Relaxed structures from a DFT study of an O vacancy holding one H in amorphous InGaZnO4 of low density (5.24 g/cm³)

They can include metastable forms and reference structures, such as a clean host or a free molecule. Learned potentials proposed many of the starting structures, and made any amorphous part.

A periodic cell (Ga24HIn24O95Zn24, charge +1), relaxed in HSE06:
168
Lattice="13.3354 0 0 0 13.3354 0 0 0 13.3354" pbc="T T T"
O 13.162 5.117 0.141
Zn 4.764 0.065 0.225
Ga 11.042 1.254 0.167
O 6.175 8.964 0.225
In 12.812 9.818 0.3
O 6.652 0.578 0.439
O 9.299 1.876 0.38
O 4.582 3.384 0.515
In 1.071 6.672 0.476
O 4.545 11.492 0.519
Ga 8.983 3.671 0.608
Ga 5.561 4.951 0.639
Zn 7.336 7.368 0.64
O 3.058 6.977 0.675
O 10.831 9.952 0.806
Zn 0.061 3.44 0.946
O 7.189 3.986 1.044
Zn 6.081 2.311 1.103
Ga 1.919 0.954 1.235
O 8.689 12.338 1.363
O 1.722 2.736 1.507
O 0.062 8.202 1.479
O 11.42 0.207 1.681
O 3.628 0.587 1.746
In 5.575 10.139 1.779
In 10.574 11.629 1.902
In 3.357 3.795 2.19
O 9.548 4.325 2.248
O 12.067 2.858 2.275
O 4.872 5.34 2.331
O 7.689 6.726 2.415
O 12.914 10.731 2.392
O 0.703 0.305 2.522
O 4.037 8.943 2.498
In 7.396 0.025 2.557
O 1.991 5.418 2.701
In 3.606 6.908 2.771
Ga 12.43 1.187 2.878
Zn 7.713 4.844 2.864
O 2.43 11.404 2.93
O 6.195 1.631 2.965
O 5.88 11.936 3.034
Ga 13.207 8.99 3.141
Ga 11.076 4.154 3.202
Ga 0.711 11.916 3.209
O 6.844 9.328 3.342
O 12.366 5.498 3.369
In 3.965 12.741 3.458
Ga 2.977 9.797 3.708
Ga 0.722 4.951 3.927
Ga 7.528 7.716 3.929
O 10.401 11.263 3.911
O 3.982 3.134 4.12
O 1.459 8.864 4.072
Ga 5.76 2.661 4.407
O 12.012 8.488 4.39
O 0.781 3.215 4.543
O 6.968 4.032 4.462
O 8.243 0.143 4.583
O 12.055 1.07 4.644
Zn 10.428 9.512 4.819
In 6.476 10.741 4.785
Zn 12.104 6.628 4.936
O 3.534 7.252 4.872
O 9.03 8.117 4.945
O 4.116 10.664 4.855
O 2.989 0.368 4.98
O 10.858 3.756 4.953
O 0.338 11.937 5.02
Ga 9.58 12.306 5.159
In 2.494 2.318 5.275
O 6.613 6.689 5.26
Zn 12.425 2.789 5.521
O 0.695 5.884 5.553
Zn 1.761 7.594 5.617
O 8.347 11.098 5.769
Ga 12.542 13.141 5.852
Ga 7.043 0.221 6.042
O 5.923 1.735 6.002
Ga 7.145 5.015 5.993
O 5.816 12.228 6.13
Zn 1.879 12.607 6.078
In 5.018 7.65 6.247
O 8.86 5.416 6.451
Ga 9.378 7.152 6.484
O 6.244 9.415 6.47
O 10.878 12.649 6.453
Zn 10.519 4.409 6.733
O 11.191 6.771 6.652
O 10.441 9.586 6.936
In 4.471 10.706 6.937
O 0.507 0.476 7.001
Zn 0.82 4.564 7.067
O 2.039 2.894 7.183
O 0.927 8.284 7.227
O 12.396 3.623 7.329
In 8.203 9.797 7.333
O 3.769 8.788 7.525
O 2.577 11.615 7.538
O 6.876 4.034 7.579
In 12.158 8.427 7.557
O 7.818 0.599 7.689
O 5.312 6.26 7.849
Zn 11.12 11.258 7.761
O 8.398 7.838 7.899
Zn 1.376 10.132 7.989
In 6.219 2.051 8.109
Ga 1.24 1.611 8.29
O 12.781 10.37 8.311
O 9.912 3.551 8.443
O 1.752 5.324 8.642
Zn 3.688 5.773 8.688
Ga 8.237 4.152 8.936
In 6.887 6.958 9.021
O 7.996 10.937 9.033
O 4.797 11.018 9.011
O 5.25 0.479 9.075
Ga 11.761 3.099 9.079
In 9.041 1.29 9.229
In 1.41 7.415 9.195
In 3.433 12.62 9.25
O 12.683 7.543 9.385
O 2.479 1.02 9.525
O 10.975 1.459 9.647
O 0.118 2.259 9.563
In 4.133 8.958 9.633
O 10.796 11.768 9.63
In 6.466 12.242 9.627
O 7.529 2.611 9.702
O 1.948 9.449 9.745
O 8.112 5.648 9.967
O 3.304 7.053 10.017
Zn 0.999 4.175 10.079
O 6.155 8.476 10.128
Zn 12.504 10.713 10.224
O 12.349 4.438 10.261
Ga 9.182 11.492 10.345
O 8.249 13.145 10.652
Zn 11.639 13.334 10.684
O 13.319 12.398 10.786
Ga 12.339 7.726 11.157
O 3.06 11.988 11.243
Zn 3.124 1.825 11.319
O 1.911 3.244 11.469
O 6.043 11.28 11.458
Zn 0.418 1.993 11.605
Zn 9.095 6.232 11.591
O 11.874 9.477 11.623
Zn 1.87 9.21 11.698
In 7.09 9.43 11.722
O 11.024 6.719 11.82
O 3.851 9.221 11.831
O 8.839 10.579 11.846
O 0.706 7.636 11.93
Ga 1.358 12.26 11.965
H 4.316 1.013 12.101
In 11.636 4.715 12.15
Ga 4.353 10.974 12.135
O 10.557 13.246 12.333
O 8.496 7.895 12.431
O 9.604 4.526 12.48
Zn 10 9.177 12.597
In 8.464 0.014 12.822
O 1.401 0.562 12.826
O 12.256 2.467 12.792
O 1.143 10.65 12.825
O 5.917 6.351 12.944
Zn 4.494 7.695 12.926

A periodic cell (Ga24HIn24O95Zn24, charge +1), relaxed in r2SCAN:
168
Lattice="13.3354 0 0 0 13.3354 0 0 0 13.3354" pbc="T T T"
O 6.237 8.977 0.181
In 12.914 9.614 0.235
O 9.485 1.834 0.278
O 6.782 0.518 0.544
O 4.713 3.326 0.508
Zn 7.443 7.402 0.541
Ga 9.116 3.616 0.566
Ga 5.694 4.908 0.613
In 1.135 6.665 0.643
O 3.155 6.938 0.623
O 4.428 11.38 0.557
O 10.975 9.954 0.827
Zn 5.047 13.122 0.751
Zn 0.136 3.449 0.906
O 7.307 3.902 1.022
Zn 6.158 2.257 1.199
Ga 1.974 0.907 1.285
O 1.799 2.713 1.43
O 8.919 12.384 1.449
O 11.653 0.191 1.467
O 0.138 8.185 1.678
O 3.681 0.577 1.827
In 5.555 10.081 1.775
In 10.83 11.637 1.983
In 3.42 3.771 2.129
O 9.661 4.229 2.244
O 12.237 2.874 2.297
O 4.944 5.307 2.29
O 7.784 6.719 2.312
O 3.939 8.929 2.419
O 13.011 10.837 2.49
O 1.956 5.419 2.613
In 7.511 13.281 2.647
O 0.842 0.282 2.667
In 3.681 6.864 2.748
Ga 12.525 1.147 2.785
Zn 7.866 4.849 2.825
O 5.889 11.886 2.993
O 6.059 1.422 3.08
Ga 11.163 4.087 3.233
Ga 13.201 9.099 3.24
O 12.355 5.522 3.333
O 6.861 9.336 3.286
O 2.688 11.562 3.428
Ga 0.887 11.915 3.419
In 4.223 13.085 3.744
Ga 7.508 7.696 3.827
Ga 3.058 9.787 3.762
Ga 0.704 4.934 3.885
O 4.06 3.122 4.038
O 10.26 11.266 3.961
O 1.431 9.101 4.233
O 7.151 3.952 4.327
Ga 5.843 2.71 4.429
O 11.95 0.978 4.489
O 11.99 8.539 4.461
O 0.874 3.251 4.616
O 8.166 0.22 4.677
O 3.432 7.052 4.842
Zn 10.376 9.524 4.821
In 6.403 10.595 4.847
Zn 12.058 6.635 4.92
O 8.93 8.239 4.899
O 11.083 3.71 5.03
O 2.977 0.6 5.132
O 6.47 6.832 5.115
O 4.335 9.823 5.057
O 0.172 11.709 5.15
Ga 9.444 12.316 5.212
In 2.673 2.59 5.433
O 0.61 5.878 5.516
Zn 1.698 7.527 5.476
Zn 12.571 2.597 5.581
O 5.403 12.314 5.721
Ga 12.414 13.069 5.736
Ga 6.81 5.039 5.879
H 5.267 4.531 5.995
O 8.668 5.474 5.979
O 8.073 11.347 6.007
Ga 6.853 0.103 6.091
O 5.989 1.787 6.06
In 4.908 7.76 6.18
Ga 9.211 7.153 6.368
Zn 10.215 4.458 6.501
Zn 0.717 10.368 6.549
O 10.75 12.725 6.456
O 11.046 6.785 6.589
Zn 2.094 13.134 6.572
O 0.301 0.691 6.711
O 6.184 9.51 6.756
O 0.693 8.423 6.883
O 10.274 9.664 6.933
Zn 0.904 4.622 7.024
In 4.271 10.692 6.97
O 2.268 11.349 7.196
O 2.151 2.974 7.387
O 12.851 3.212 7.485
In 8.129 9.838 7.508
In 11.97 8.431 7.552
O 3.57 8.691 7.645
O 7.1 4.226 7.706
Zn 10.983 11.325 7.74
O 7.366 0.315 7.911
O 5.292 6.436 7.897
O 8.394 7.803 7.886
In 6.258 2.34 8.132
O 12.691 10.458 8.092
Ga 0.855 1.736 8.165
O 10.181 4.006 8.36
O 1.767 5.624 8.474
O 2.277 0.461 8.585
Zn 3.657 6.036 8.695
In 1.584 7.944 8.754
Ga 11.75 3.078 9.016
Ga 8.469 4.23 9.019
O 4.515 11.224 8.986
In 6.924 6.902 9.053
In 8.917 1.055 9.218
O 10.845 1.439 9.196
O 7.827 10.919 9.25
O 12.877 7.772 9.335
In 2.247 11.816 9.334
O 5.12 1.105 9.376
O 10.74 11.829 9.603
In 6.164 12.493 9.612
Zn 3.355 1.684 9.733
O 7.772 2.658 9.677
In 4.25 9.045 9.687
O 13.229 1.641 9.757
Zn 1.23 4.348 9.845
O 1.96 9.786 9.836
O 8.209 5.698 10.082
O 3.134 7.277 10.073
Zn 12.484 10.678 10.073
O 12.629 4.275 10.171
O 6.215 8.487 10.164
Zn 11.891 0.165 10.334
Ga 9.123 11.585 10.385
O 2.215 2.913 10.624
O 0.261 12.223 10.555
O 8.122 13.183 10.731
Ga 12.406 7.803 11.089
O 3.014 12.216 11.327
O 5.94 11.399 11.421
Zn 0.729 1.988 11.533
O 11.78 9.531 11.501
Zn 9.24 6.314 11.625
O 11.179 6.622 11.609
Zn 1.944 9.172 11.717
In 7.111 9.597 11.682
O 3.898 9.288 11.851
O 10.751 0.011 12.019
In 11.799 4.658 12.038
O 8.816 10.863 12.036
Ga 4.265 11.094 12.114
Ga 1.301 12.264 12.114
O 0.544 7.933 12.266
O 8.614 8.041 12.363
O 9.756 4.567 12.496
Zn 10.027 9.391 12.599
O 12.444 2.534 12.688
O 1.239 0.556 12.943
O 6.014 6.341 12.929
Zn 4.588 7.717 12.92
O 1.212 10.648 12.926
In 8.649 13.263 12.857
Ga 11.243 1.241 13.287
O 0.052 5.088 13.317

A periodic cell (Ga24HIn24O95Zn24, charge +1), relaxed in HSE06:
168
Lattice="13.3354 0 0 0 13.3354 0 0 0 13.3354" pbc="T T T"
O 6.238 8.982 0.199
In 12.896 9.615 0.212
O 9.488 1.864 0.28
O 6.774 0.536 0.522
O 4.708 3.335 0.519
O 4.473 11.376 0.549
Ga 9.121 3.643 0.566
Ga 5.678 4.916 0.616
In 1.114 6.678 0.618
Zn 7.433 7.394 0.55
O 3.116 6.966 0.65
O 10.97 9.984 0.797
Zn 5.046 13.131 0.776
Zn 0.149 3.443 0.915
O 7.314 3.939 1.006
Zn 6.185 2.284 1.18
Ga 1.98 0.901 1.302
O 8.899 12.416 1.429
O 11.628 0.193 1.483
O 1.812 2.704 1.45
O 0.077 8.169 1.634
In 5.565 10.084 1.787
O 3.675 0.551 1.863
In 10.794 11.642 1.962
In 3.424 3.769 2.143
O 9.669 4.237 2.244
O 12.243 2.864 2.306
O 4.918 5.318 2.282
O 7.779 6.736 2.331
O 3.977 8.917 2.436
O 13.004 10.821 2.48
O 1.965 5.404 2.639
In 7.502 13.298 2.643
O 0.829 0.259 2.656
Ga 12.522 1.136 2.789
Zn 7.875 4.86 2.827
In 3.661 6.861 2.76
O 6.12 1.478 3.045
O 5.878 11.91 2.991
Ga 11.165 4.074 3.236
Ga 13.19 9.082 3.203
O 6.868 9.362 3.301
O 12.356 5.5 3.362
O 2.665 11.53 3.421
Ga 0.869 11.892 3.41
Ga 7.508 7.716 3.84
Ga 3.059 9.762 3.758
In 4.183 13.028 3.76
Ga 0.711 4.935 3.904
O 10.247 11.263 3.932
O 4.067 3.114 4.043
O 1.437 9.036 4.156
O 7.144 3.981 4.336
Ga 5.859 2.714 4.42
O 11.99 8.534 4.432
O 11.984 0.978 4.501
O 0.883 3.262 4.649
O 8.17 0.211 4.665
O 3.446 7.083 4.848
Zn 10.383 9.52 4.81
Zn 12.064 6.645 4.93
O 8.94 8.231 4.903
In 6.39 10.608 4.852
O 11.051 3.679 5.024
O 2.98 0.588 5.141
O 6.472 6.852 5.124
O 4.321 9.856 5.059
O 0.17 11.694 5.144
Ga 9.445 12.308 5.195
In 2.681 2.575 5.424
O 0.618 5.882 5.527
Zn 1.696 7.533 5.471
Zn 12.564 2.604 5.584
O 5.411 12.319 5.723
Ga 12.426 13.059 5.737
Ga 6.797 5.052 5.887
O 5.992 1.786 6.045
H 5.248 4.556 6
O 8.652 5.497 6.031
O 8.073 11.343 5.982
Ga 6.861 0.112 6.077
In 4.919 7.758 6.19
Ga 9.226 7.17 6.385
O 10.758 12.704 6.429
Zn 10.143 4.395 6.482
O 11.057 6.828 6.597
Zn 0.713 10.399 6.591
Zn 2.109 13.145 6.605
O 6.183 9.518 6.741
O 0.298 0.644 6.75
O 0.708 8.446 6.888
O 10.276 9.672 6.932
Zn 0.924 4.605 7.025
In 4.272 10.679 6.978
O 2.284 11.354 7.215
O 2.149 2.94 7.371
O 12.854 3.193 7.495
In 8.127 9.858 7.485
In 11.982 8.447 7.556
O 7.095 4.18 7.689
O 3.595 8.688 7.651
Zn 10.969 11.331 7.747
O 7.386 0.345 7.894
O 5.319 6.449 7.912
O 8.396 7.84 7.889
In 6.267 2.315 8.12
O 12.676 10.456 8.102
Ga 0.847 1.721 8.173
O 10.155 3.974 8.351
O 1.789 5.609 8.475
O 2.278 0.453 8.611
Zn 3.679 6.032 8.707
In 1.596 7.945 8.748
Ga 11.738 3.07 9.012
Ga 8.445 4.224 9.011
O 4.521 11.218 8.98
In 6.942 6.94 9.055
In 8.9 1.073 9.241
O 10.822 1.443 9.211
O 7.831 10.994 9.181
O 12.896 7.775 9.321
In 2.265 11.811 9.347
O 5.136 1.089 9.367
O 10.731 11.827 9.615
In 6.164 12.482 9.603
Zn 3.368 1.675 9.737
O 7.754 2.662 9.691
In 4.253 9.047 9.691
O 13.223 1.629 9.762
Zn 1.226 4.344 9.85
O 1.978 9.786 9.825
O 8.206 5.705 10.053
O 3.137 7.288 10.058
Zn 12.471 10.694 10.085
O 12.621 4.251 10.177
O 6.223 8.512 10.158
Zn 11.872 0.17 10.344
Ga 9.103 11.587 10.376
O 2.221 2.909 10.623
O 0.269 12.217 10.569
O 8.127 13.188 10.747
Ga 12.419 7.794 11.071
O 3.02 12.194 11.337
O 5.947 11.376 11.394
Zn 0.738 1.977 11.531
O 11.787 9.51 11.498
Zn 9.256 6.304 11.603
O 11.199 6.604 11.572
Zn 1.943 9.187 11.71
In 7.101 9.574 11.709
O 3.903 9.287 11.85
O 10.732 0.032 12.038
In 11.813 4.655 12.039
O 8.804 10.801 11.982
Ga 4.286 11.088 12.115
Ga 1.31 12.258 12.12
O 0.552 7.927 12.242
O 8.609 8.009 12.374
O 9.783 4.574 12.5
Zn 10.021 9.37 12.584
O 12.454 2.528 12.704
O 5.984 6.35 12.941
Zn 4.563 7.72 12.944
O 1.193 10.642 12.924
In 8.639 13.327 12.857
O 1.27 0.544 12.952
Ga 11.24 1.252 13.303
O 0.053 5.084 13.322
